Relaxed structures from a DFT study of interstitial H near the interface of amorphous HfO2 on amorphous Al2O3

They can include metastable forms and reference structures, such as a clean host or a free molecule. Learned potentials proposed many of the starting structures, and made any amorphous part.

A periodic cell (Al52HHf40O158, net moment 1 μB), relaxed in r2SCAN:
251
Lattice="11 0 0 0 11 0 0 0 23.3476" pbc="T T T"
Al 3.311 7.129 0.014
O 0.768 4.507 0.147
Hf 0.042 6.548 0.219
Hf 4.704 2.266 0.449
Hf 1.311 9.428 0.438
O 9.697 3.06 0.536
O 3.766 5.428 0.505
O 7.208 7.281 0.518
O 2.5 0.152 0.657
Hf 8.189 1.841 0.84
Hf 8.076 8.952 1.096
Hf 4.42 9.97 1.056
O 1.745 7.463 1.151
O 10.127 8.275 1.155
O 4.424 7.816 1.324
O 8.634 10.992 1.482
O 7.454 4.977 1.57
O 1.009 1.926 1.72
O 6.33 9.827 1.785
O 5.064 3.76 1.935
Hf 5.266 5.81 1.928
O 10.171 5.651 2.006
O 4.455 1.22 2.072
Hf 0.084 3.764 2.156
O 1.066 9.694 2.489
O 7.098 1.784 2.649
Hf 2.424 0.737 2.841
O 3.64 10.048 2.94
O 1.653 4.404 3.039
Hf 2.816 8.132 3
Hf 10.657 8.245 3.168
O 8.434 9.016 3.17
Hf 8.412 5.258 3.299
O 3.836 6.352 3.309
Hf 7.356 10.879 3.357
O 9.538 3.482 3.524
O 6.588 6.47 3.486
Hf 5.282 2.673 3.669
O 1.171 7.1 3.708
O 3.465 1.91 4.175
O 9.383 6.937 4.202
O 7.079 3.98 4.334
O 8.938 0.541 4.493
O 1.248 0.871 4.467
O 4.492 4.311 4.547
Hf 2.535 5.278 4.569
Hf 7.424 7.935 4.736
O 6.336 9.761 4.729
Hf 8.371 2.504 5.029
O 3.113 8.464 4.999
O 10.751 9.134 4.978
O 6.413 1.58 5.16
Hf 10.741 0.093 5.478
O 1.872 3.584 5.569
Hf 5.67 5.576 5.655
O 7.693 6.08 5.794
O 5.692 7.601 5.837
Hf 4.555 9.299 5.957
O 4.114 0.284 6.07
Hf 2.582 1.687 6.101
O 10.014 5.109 6.137
O 1.279 6.098 6.075
Hf 10.471 7.208 6.113
O 10.252 2.08 6.168
O 8.546 8.617 6.225
O 3.774 5.845 6.501
O 1.378 0.049 6.848
O 8.076 3.185 6.891
O 4.294 2.838 6.97
Hf 0.608 4.177 7.01
Hf 5.609 1.249 7.153
O 0.862 8.231 7.34
O 9.861 10.633 7.403
O 7.685 0.834 7.502
O 6.239 5.016 7.536
Hf 8.379 5.118 7.489
Hf 2.521 6.984 7.642
Hf 7.87 9.846 7.575
O 5.828 10.132 7.663
O 1.562 2.47 7.836
O 3.659 8.722 7.824
O 9.54 6.941 7.878
Hf 9.383 1.816 8.057
O 10.032 3.819 8.416
O 1.454 5.377 8.42
Hf 0.606 9.96 8.359
O 3.823 0.813 8.649
Hf 4.812 4.054 8.584
O 5.949 2.387 8.889
O 4.07 5.921 9.294
O 10.96 0.844 9.359
O 8.357 9.263 9.37
Hf 4.253 9.951 9.388
Hf 2.181 1.674 9.591
O 8.341 5.489 9.552
O 3.139 3.533 9.7
O 2.092 10.357 9.747
Hf 9.4 7.352 9.871
O 10.956 8.703 9.928
O 8.816 2.194 9.985
O 2.204 7.344 9.953
O 5.765 8.468 9.997
Hf 2.143 5.257 10.295
O 5.839 10.969 10.387
Hf 9.55 4.063 10.501
O 0.734 3.813 10.556
Hf 5.582 1.923 10.836
O 5.59 4.01 10.77
Hf 4.502 7.16 10.849
O 10.505 6.071 11.008
Hf 7.209 9.62 11.054
O 3.707 1.499 11.231
O 3.625 8.986 11.231
Hf 10.155 0.851 11.261
Hf 1.506 8.909 11.332
O 8.343 7.888 11.502
O 1.256 1.465 11.568
O 8.221 0.279 11.762
O 8.227 4.449 12.042
Al 6.494 4.779 12.024
O 3.19 5.965 12.015
O 6.107 6.518 12.017
O 10.126 2.685 12.119
O 10.945 10.134 12.094
Al 0.829 3.182 12.211
Al 2.713 1.222 12.686
O 6.447 2.085 12.673
Al 10.719 6.294 12.763
O 1.095 7.467 12.836
Al 7.446 7.346 12.97
O 6.787 9.109 12.999
O 0.594 4.779 13.098
O 2.106 10.463 13.186
Al 8.095 1.34 13.311
O 2.221 2.93 13.335
O 9.041 6.354 13.57
Al 2.716 6.644 13.611
O 4.185 0.694 13.686
O 9.764 0.708 13.718
O 6.559 4.622 13.826
Al 0.299 10.666 13.838
Al 8.344 4.551 13.943
O 3.523 8.218 14.005
Al 5.602 1.573 14.167
Al 3.544 10.03 14.242
O 8.605 2.82 14.295
O 6.989 0.498 14.525
O 4.344 5.899 14.513
Al 1.509 4.103 14.634
O 6.73 7.306 14.743
Al 6.819 9.735 14.659
O 0.85 1.216 14.81
Al 10.19 2.111 14.895
O 1.919 5.851 15.047
Al 4.883 7.561 15.023
Al 5.377 4.643 15.105
O 10.818 9.646 15.21
O 5.218 2.844 15.346
O 10.846 3.782 15.345
O 5.163 9.534 15.3
O 8.221 9.177 15.592
O 8.412 5.189 15.787
O 3.01 10.774 15.777
Al 2.233 1.365 15.859
O 2.455 3.202 15.942
Al 8.206 7.289 15.861
O 9.982 7.064 16.2
O 9.666 1.214 16.34
Al 9.32 10.415 16.323
Al 10.235 5.156 16.411
Al 0.04 8.455 16.491
O 4.329 7.426 16.701
Al 2.24 6.281 16.77
O 5.845 4.863 16.875
Al 4.347 10.287 16.978
Al 5.476 2.451 17.111
O 1.616 7.934 17.131
O 5.104 0.814 17.255
Al 7.639 4.63 17.323
O 0.731 5.465 17.321
O 7.227 2.825 17.368
O 7.383 7.178 17.479
Al 8.502 1.637 17.566
O 10.33 9.693 17.631
O 7.982 10.966 17.58
O 2.188 1.533 17.655
Al 2.496 3.509 17.723
O 3.192 5.239 17.847
Al 5.649 7.66 17.821
O 9.591 4.328 17.907
H 1.285 1.361 17.99
O 5.576 9.39 18.051
O 2.963 10.093 18.222
O 4.29 3.166 18.345
Al 4.887 4.998 18.429
Al 2.147 8.634 18.671
Al 6.971 10.196 18.761
O 1.174 3.543 18.929
Al 0.132 5.07 19.017
O 9.158 2.01 19.128
O 7.651 5.104 19.057
O 5.354 6.583 19.153
Al 8.069 6.934 19.249
Al 10.694 10.343 19.244
Al 2.725 0.398 19.408
O 9.81 6.766 19.433
O 0.859 0.646 19.513
O 7.79 8.829 19.526
Al 8.842 3.801 19.577
O 0.706 8.97 19.658
O 1.179 6.241 19.902
O 3.112 7.9 19.907
O 6.767 0.399 20.113
O 2.758 1.964 20.23
Al 1.001 2.353 20.239
O 5.363 4.404 20.187
Al 3.998 3.183 20.351
Al 0.045 7.511 20.427
O 9.518 10.775 20.439
O 10.312 4.165 20.53
Al 8.323 1.255 20.566
O 3.811 10.601 20.597
O 7.862 3.014 20.847
Al 2.734 6.285 20.758
Al 5.773 6.056 20.944
O 7.322 6.947 20.963
O 2.998 4.489 21.091
Al 4.046 8.818 21.149
Al 7.339 8.678 21.246
Al 5.34 0.257 21.295
O 5.095 2.203 21.365
O 5.736 9.341 21.468
Al 6.406 3.44 21.632
O 4.368 6.927 21.684
O 0.509 2.394 21.94
O 0.013 8.008 22.116
Al 9.643 10.637 22.204
O 8.57 1.03 22.335
O 6.421 5.058 22.345
Al 10.387 3.851 22.375
O 1.963 6.323 22.376
O 8.448 9.34 22.451
O 9.437 5.474 22.703
O 3.127 8.913 22.717
Al 2.514 4.542 22.884
O 0.206 10.953 22.937
O 5.141 0.355 23.057
O 2.84 2.772 23.217
Al 1.36 1.5 23.343
O 6.632 2.683 23.283
Al 7.772 5.702 23.314

A periodic cell (Al52HHf40O158, net moment 1 μB), relaxed in r2SCAN:
251
Lattice="11 0 0 0 11 0 0 0 23.3476" pbc="T T T"
Al 3.303 7.157 0.001
O 0.763 4.521 0.153
Hf 0.031 6.554 0.248
Hf 4.694 2.275 0.433
Hf 1.301 9.448 0.434
O 9.694 3.072 0.538
O 3.751 5.455 0.506
O 7.181 7.283 0.557
O 2.483 0.172 0.654
Hf 8.192 1.846 0.846
Hf 4.407 9.995 1.045
O 1.742 7.486 1.146
Hf 8.061 8.963 1.109
O 10.105 8.278 1.174
O 4.412 7.846 1.311
O 8.632 10.998 1.499
O 7.458 4.98 1.595
O 1.001 1.939 1.714
O 6.319 9.858 1.78
O 5.056 3.777 1.928
Hf 5.271 5.828 1.909
O 10.164 5.652 2.018
O 4.457 1.226 2.053
Hf 0.076 3.769 2.161
O 1.057 9.716 2.486
O 7.1 1.797 2.655
Hf 2.42 0.752 2.833
O 3.628 10.064 2.933
O 1.647 4.412 3.045
Hf 2.817 8.145 2.995
Hf 10.654 8.274 3.176
O 8.42 9.029 3.181
Hf 8.411 5.266 3.326
O 3.836 6.362 3.293
Hf 7.347 10.892 3.369
O 9.534 3.486 3.534
O 6.577 6.475 3.498
Hf 5.288 2.687 3.658
O 1.167 7.123 3.708
O 3.48 1.907 4.171
O 9.39 6.953 4.204
O 7.071 3.978 4.346
O 8.941 0.544 4.498
O 1.254 0.885 4.466
O 4.492 4.319 4.545
Hf 2.548 5.282 4.564
Hf 7.428 7.94 4.743
O 6.331 9.761 4.737
Hf 8.372 2.502 5.032
O 3.133 8.467 4.993
O 10.756 9.147 4.99
O 6.418 1.572 5.153
Hf 10.751 0.106 5.481
O 1.888 3.586 5.569
Hf 5.681 5.576 5.65
O 7.711 6.068 5.775
O 5.71 7.601 5.863
Hf 4.565 9.296 5.968
O 4.12 0.283 6.09
Hf 2.595 1.689 6.098
O 10.033 5.108 6.132
O 1.297 6.098 6.076
Hf 10.494 7.208 6.106
O 10.267 2.086 6.169
O 8.553 8.617 6.229
O 3.789 5.845 6.504
O 1.393 0.051 6.844
O 8.088 3.185 6.893
O 4.309 2.838 6.969
Hf 0.625 4.172 7.01
Hf 5.624 1.25 7.156
O 0.881 8.23 7.34
O 9.877 10.639 7.41
O 7.7 0.835 7.487
O 6.258 5.02 7.533
Hf 8.397 5.117 7.483
Hf 2.537 6.978 7.649
Hf 7.883 9.848 7.574
O 5.842 10.136 7.677
O 1.586 2.467 7.843
O 3.671 8.721 7.835
O 9.56 6.937 7.868
Hf 9.397 1.812 8.059
O 10.05 3.815 8.414
O 1.475 5.367 8.423
Hf 0.629 9.962 8.356
Hf 4.832 4.055 8.579
O 3.852 0.824 8.687
O 5.97 2.39 8.887
O 4.084 5.918 9.295
O 10.986 0.843 9.365
O 8.381 9.258 9.363
Hf 4.272 9.95 9.398
O 8.363 5.485 9.546
Hf 2.192 1.677 9.611
O 3.17 3.524 9.713
O 2.11 10.353 9.752
Hf 9.428 7.341 9.861
O 10.976 8.7 9.924
O 8.833 2.184 9.981
O 2.218 7.334 9.959
O 5.783 8.466 10.002
Hf 2.16 5.247 10.3
O 5.859 10.968 10.405
Hf 9.566 4.051 10.496
O 0.763 3.788 10.554
Hf 5.572 1.924 10.835
O 5.606 4.01 10.769
Hf 4.52 7.153 10.851
O 10.538 6.058 10.998
Hf 7.237 9.615 11.042
O 3.641 8.978 11.239
Hf 10.184 0.837 11.268
O 3.713 1.489 11.28
Hf 1.521 8.895 11.329
O 8.369 7.875 11.485
O 1.266 1.45 11.595
O 8.251 0.269 11.768
O 8.242 4.44 12.036
Al 6.509 4.77 12.025
O 3.212 5.956 12.018
O 6.127 6.511 12.016
O 10.134 2.682 12.107
O 10.968 10.115 12.103
Al 0.837 3.176 12.218
Al 2.716 1.223 12.736
O 6.447 2.07 12.67
Al 10.741 6.282 12.757
O 1.119 7.454 12.842
Al 7.481 7.328 12.954
O 6.831 9.093 12.983
O 0.605 4.769 13.1
O 2.12 10.452 13.212
Al 8.123 1.346 13.299
O 2.216 2.921 13.355
O 9.063 6.341 13.556
Al 2.734 6.623 13.619
O 9.814 0.718 13.708
O 4.175 0.691 13.768
O 6.578 4.613 13.824
Al 8.364 4.539 13.939
Al 0.324 10.655 13.853
O 3.552 8.203 14.013
Al 5.624 1.566 14.183
Al 3.546 10.006 14.245
O 8.627 2.81 14.291
O 7.026 0.493 14.507
O 4.363 5.883 14.514
Al 6.887 9.731 14.623
Al 1.515 4.074 14.656
O 6.759 7.298 14.73
O 0.892 1.171 14.882
Al 10.217 2.095 14.911
Al 4.922 7.531 15.01
Al 5.405 4.635 15.113
O 1.935 5.822 15.05
O 10.841 9.62 15.211
O 10.843 3.773 15.341
O 5.227 9.538 15.257
O 5.236 2.847 15.354
O 8.247 9.174 15.604
O 8.416 5.184 15.78
Al 8.213 7.276 15.866
O 3.03 10.676 15.856
Al 2.236 1.345 16
O 2.418 3.181 15.979
O 9.982 7.046 16.189
O 9.667 1.199 16.336
Al 10.228 5.138 16.41
Al 9.349 10.404 16.352
Al 0.042 8.419 16.481
O 4.387 7.457 16.686
Al 2.222 6.199 16.782
O 5.872 4.873 16.877
Al 4.581 10.26 16.851
Al 5.522 2.447 17.114
O 1.616 7.88 17.128
O 5.285 0.777 17.161
Al 7.661 4.623 17.328
O 0.703 5.463 17.328
H 2.431 10.198 17.266
O 7.264 2.825 17.364
O 7.401 7.183 17.487
Al 8.536 1.638 17.584
O 10.384 9.676 17.635
O 8.043 10.952 17.623
O 2.507 1.492 17.726
Al 2.559 3.363 17.774
Al 5.675 7.65 17.832
O 9.575 4.322 17.904
O 3.21 5.185 17.851
O 5.598 9.389 18.065
O 2.808 9.992 18.163
O 4.401 3.16 18.384
Al 4.916 4.989 18.442
Al 2.032 8.472 18.739
Al 6.997 10.208 18.784
O 1.188 3.533 18.929
Al 0.164 5.051 19.018
O 7.64 5.102 19.064
O 9.169 2.03 19.152
O 5.364 6.585 19.164
Al 2.686 0.523 19.276
Al 8.053 6.927 19.27
Al 10.707 10.359 19.258
O 9.787 6.758 19.455
O 7.778 8.822 19.542
O 0.873 0.624 19.555
Al 8.85 3.822 19.59
O 0.654 8.945 19.708
O 1.2 6.304 19.854
O 3.143 7.907 19.904
O 6.771 0.429 20.105
Al 0.994 2.321 20.215
O 5.369 4.431 20.236
O 2.756 1.999 20.285
Al 4.001 3.205 20.382
O 3.833 10.625 20.413
O 9.501 10.776 20.438
O 10.32 4.217 20.529
Al 10.993 7.491 20.471
Al 8.328 1.273 20.579
Al 2.741 6.301 20.767
O 7.887 3.04 20.88
Al 5.761 6.071 20.98
O 7.311 6.953 20.991
O 2.999 4.521 21.1
Al 4.034 8.871 21.119
Al 5.309 0.293 21.242
Al 7.317 8.687 21.258
O 5.11 2.222 21.368
O 5.718 9.374 21.446
Al 6.416 3.462 21.647
O 4.361 6.952 21.699
O 0.486 2.409 21.926
O 10.976 8.008 22.146
Al 9.63 10.634 22.201
O 8.56 1.026 22.345
Al 10.384 3.864 22.372
O 6.411 5.072 22.39
O 1.943 6.346 22.368
O 8.427 9.343 22.463
O 9.43 5.487 22.715
O 3.109 8.951 22.685
Al 2.505 4.562 22.888
O 0.188 10.963 22.938
O 5.075 0.362 23.008
O 2.831 2.794 23.215
Al 1.344 1.52 23.329
O 6.63 2.68 23.292
Al 7.773 5.712 23.342

A periodic cell (Al52HHf40O158, charge -1), relaxed in r2SCAN:
251
Lattice="11 0 0 0 11 0 0 0 23.3476" pbc="T T T"
O 6.621 2.762 0.04
Al 3.292 7.175 0.01
O 0.746 4.55 0.141
Hf 0.048 6.586 0.195
Hf 1.184 9.522 0.339
O 2.414 0.192 0.545
Hf 4.68 2.327 0.461
O 9.681 3.101 0.523
O 3.73 5.469 0.529
O 7.149 7.312 0.634
Hf 8.188 1.858 0.832
Hf 4.531 9.99 0.954
O 10.097 8.285 1.125
Hf 8.104 8.989 1.082
O 1.742 7.61 1.158
O 4.428 7.834 1.31
O 8.615 0.009 1.529
O 7.49 5.012 1.6
O 0.991 1.961 1.698
Hf 5.357 5.829 1.828
O 6.331 9.851 1.785
O 4.407 1.188 2.033
O 5.056 3.786 1.976
O 10.215 5.71 2.026
Hf 0.077 3.814 2.135
O 0.919 9.836 2.371
O 3.469 9.948 2.64
O 7.079 1.782 2.656
Hf 2.353 0.728 2.758
O 1.657 4.412 3.041
Hf 2.908 8.011 3.049
Hf 10.69 8.272 3.126
O 8.45 9.02 3.162
O 3.915 6.292 3.313
Hf 8.426 5.273 3.35
Hf 7.389 10.898 3.37
O 9.543 3.497 3.517
O 6.584 6.468 3.497
Hf 5.281 2.638 3.672
O 1.22 7.145 3.705
O 3.474 1.83 4.151
O 9.426 6.959 4.192
O 7.082 3.972 4.346
O 1.256 0.852 4.442
O 8.961 0.544 4.501
O 4.495 4.235 4.613
Hf 2.593 5.185 4.595
Hf 7.46 7.938 4.726
O 6.349 9.748 4.715
O 3.215 8.541 4.936
O 10.786 9.132 4.948
Hf 8.391 2.503 5.038
O 6.442 1.562 5.162
Hf 10.77 0.08 5.475
O 1.904 3.526 5.565
Hf 5.707 5.562 5.62
O 7.747 6.047 5.734
O 5.764 7.591 5.876
Hf 4.633 9.28 6.017
O 4.165 0.258 6.083
Hf 2.619 1.632 6.1
O 10.048 5.081 6.114
O 1.314 6.056 6.05
Hf 10.519 7.186 6.088
O 10.286 2.074 6.165
O 8.583 8.612 6.212
O 3.805 5.887 6.448
O 1.412 0.011 6.826
O 8.102 3.167 6.896
O 4.332 2.807 6.991
Hf 0.632 4.13 7.005
Hf 5.649 1.233 7.176
O 0.912 8.21 7.309
O 9.902 10.611 7.405
O 7.73 0.812 7.496
O 6.27 5.002 7.494
Hf 8.416 5.103 7.468
Hf 7.918 9.826 7.581
Hf 2.545 6.953 7.653
O 5.878 10.113 7.678
O 1.589 2.427 7.828
O 9.583 6.922 7.849
O 3.689 8.696 7.829
Hf 9.431 1.785 8.069
O 10.065 3.8 8.407
O 1.491 5.332 8.399
Hf 0.645 9.934 8.368
Hf 4.882 4.025 8.607
O 3.858 0.787 8.668
O 6.006 2.35 8.906
O 4.122 5.893 9.281
O 0.001 0.814 9.358
O 8.386 9.229 9.368
Hf 4.268 9.922 9.414
O 8.362 5.476 9.514
Hf 2.197 1.657 9.614
O 3.187 3.505 9.66
O 2.121 10.331 9.746
O 2.237 7.302 9.92
Hf 9.422 7.315 9.862
O 10.992 8.653 9.899
O 8.848 2.163 9.97
O 5.783 8.44 9.991
Hf 2.194 5.219 10.281
O 5.838 10.931 10.414
O 0.807 3.775 10.546
Hf 9.574 4.039 10.501
O 5.601 3.979 10.761
Hf 5.584 1.884 10.856
Hf 4.531 7.128 10.855
O 10.519 6.025 10.999
Hf 7.231 9.584 11.06
O 3.702 1.502 11.246
O 3.638 8.948 11.232
Hf 10.18 0.831 11.293
Hf 1.517 8.864 11.349
O 8.365 7.85 11.488
O 1.276 1.433 11.587
O 8.224 0.253 11.741
O 8.227 4.427 12.002
Al 6.498 4.731 12.034
O 3.212 5.925 12
O 6.127 6.476 12.006
O 10.162 2.712 12.06
O 10.986 10.082 12.065
Al 0.868 3.166 12.221
Al 2.733 1.186 12.73
O 6.449 2.07 12.669
Al 10.74 6.245 12.764
O 1.117 7.415 12.812
Al 7.472 7.298 12.968
O 6.804 9.057 12.984
O 0.63 4.748 13.113
O 2.12 10.441 13.214
Al 8.11 1.307 13.301
O 2.22 2.874 13.378
O 9.056 6.3 13.534
O 4.243 0.614 13.636
O 9.867 0.739 13.556
Al 2.743 6.571 13.629
O 6.57 4.566 13.825
Al 8.359 4.527 13.945
Al 0.331 10.631 13.858
O 3.53 8.167 13.999
Al 5.615 1.529 14.173
O 8.639 2.8 14.2
Al 3.567 9.996 14.272
O 6.999 0.443 14.47
O 4.37 5.832 14.482
Al 6.812 9.69 14.646
Al 1.515 4.047 14.7
O 6.742 7.245 14.724
O 0.828 1.152 14.933
Al 10.194 2.076 14.864
Al 4.893 7.501 15.017
Al 5.401 4.582 15.126
O 1.952 5.799 15.074
O 10.843 9.543 15.138
O 5.167 9.471 15.295
O 5.238 2.773 15.384
O 10.825 3.75 15.355
O 8.199 9.129 15.578
O 8.419 5.145 15.779
O 3.067 10.804 15.786
Al 8.193 7.257 15.885
O 2.398 3.159 16.014
O 9.403 1.106 16.076
Al 2.153 1.312 16.088
O 9.979 6.998 16.149
Al 10.254 5.147 16.429
Al 0.05 8.382 16.449
Al 9.26 10.335 16.388
O 4.316 7.305 16.683
Al 2.299 6.233 16.816
O 5.893 4.836 16.871
Al 4.33 10.311 17.023
O 1.636 7.894 17.129
Al 5.597 2.375 17.157
O 7.345 2.761 17.3
Al 7.69 4.545 17.318
O 0.751 5.457 17.343
O 5.306 0.715 17.357
O 7.344 7.209 17.48
Al 8.703 1.566 17.625
O 10.268 9.494 17.582
O 8.018 10.934 17.664
O 2.476 1.529 17.797
Al 2.567 3.362 17.81
Al 5.604 7.637 17.82
O 3.226 5.147 17.905
O 9.603 4.388 17.952
H 10.399 0.839 18.062
O 5.498 9.345 18.052
O 2.955 10.073 18.215
O 4.482 3.157 18.43
Al 4.959 4.973 18.442
Al 2.066 8.677 18.672
Al 6.838 10.284 18.733
O 1.194 3.521 18.993
Al 0.182 5.022 19.027
O 7.593 5.128 19.036
Al 10.674 10.562 19.069
O 8.946 2.205 19.225
O 5.319 6.588 19.183
Al 2.729 0.493 19.31
Al 7.972 6.999 19.258
O 9.676 6.914 19.524
O 7.577 8.871 19.551
O 0.621 9.062 19.598
Al 8.799 3.932 19.672
O 0.991 0.562 19.81
O 1.105 6.31 19.912
O 3.038 7.964 19.946
O 6.696 0.474 20.14
O 2.849 2.022 20.305
Al 1.091 2.277 20.253
O 5.422 4.455 20.31
Al 4.05 3.248 20.396
Al 10.979 7.637 20.388
O 9.455 10.876 20.364
Al 8.252 1.343 20.598
O 10.29 4.32 20.558
O 3.846 10.652 20.552
Al 2.668 6.346 20.748
Al 5.703 6.115 21.011
O 7.26 6.966 21.034
O 7.95 3.182 21.1
O 3.015 4.574 21.103
Al 3.989 8.907 21.151
Al 5.308 0.346 21.299
Al 7.243 8.713 21.261
O 5.115 2.295 21.477
O 5.669 9.382 21.648
Al 6.41 3.55 21.744
O 4.31 7.006 21.717
O 0.486 2.458 21.927
O 0.081 8.128 22.13
Al 9.576 10.648 22.082
Al 10.347 3.897 22.34
O 8.457 0.994 22.359
O 1.929 6.371 22.4
O 8.431 9.322 22.428
O 6.316 5.16 22.517
O 9.426 5.572 22.738
O 3.103 8.992 22.783
Al 2.498 4.589 22.876
O 0.065 10.995 22.928
O 5.166 0.441 23.066
O 2.816 2.832 23.234
Al 1.33 1.575 23.301
Al 7.77 5.78 23.344
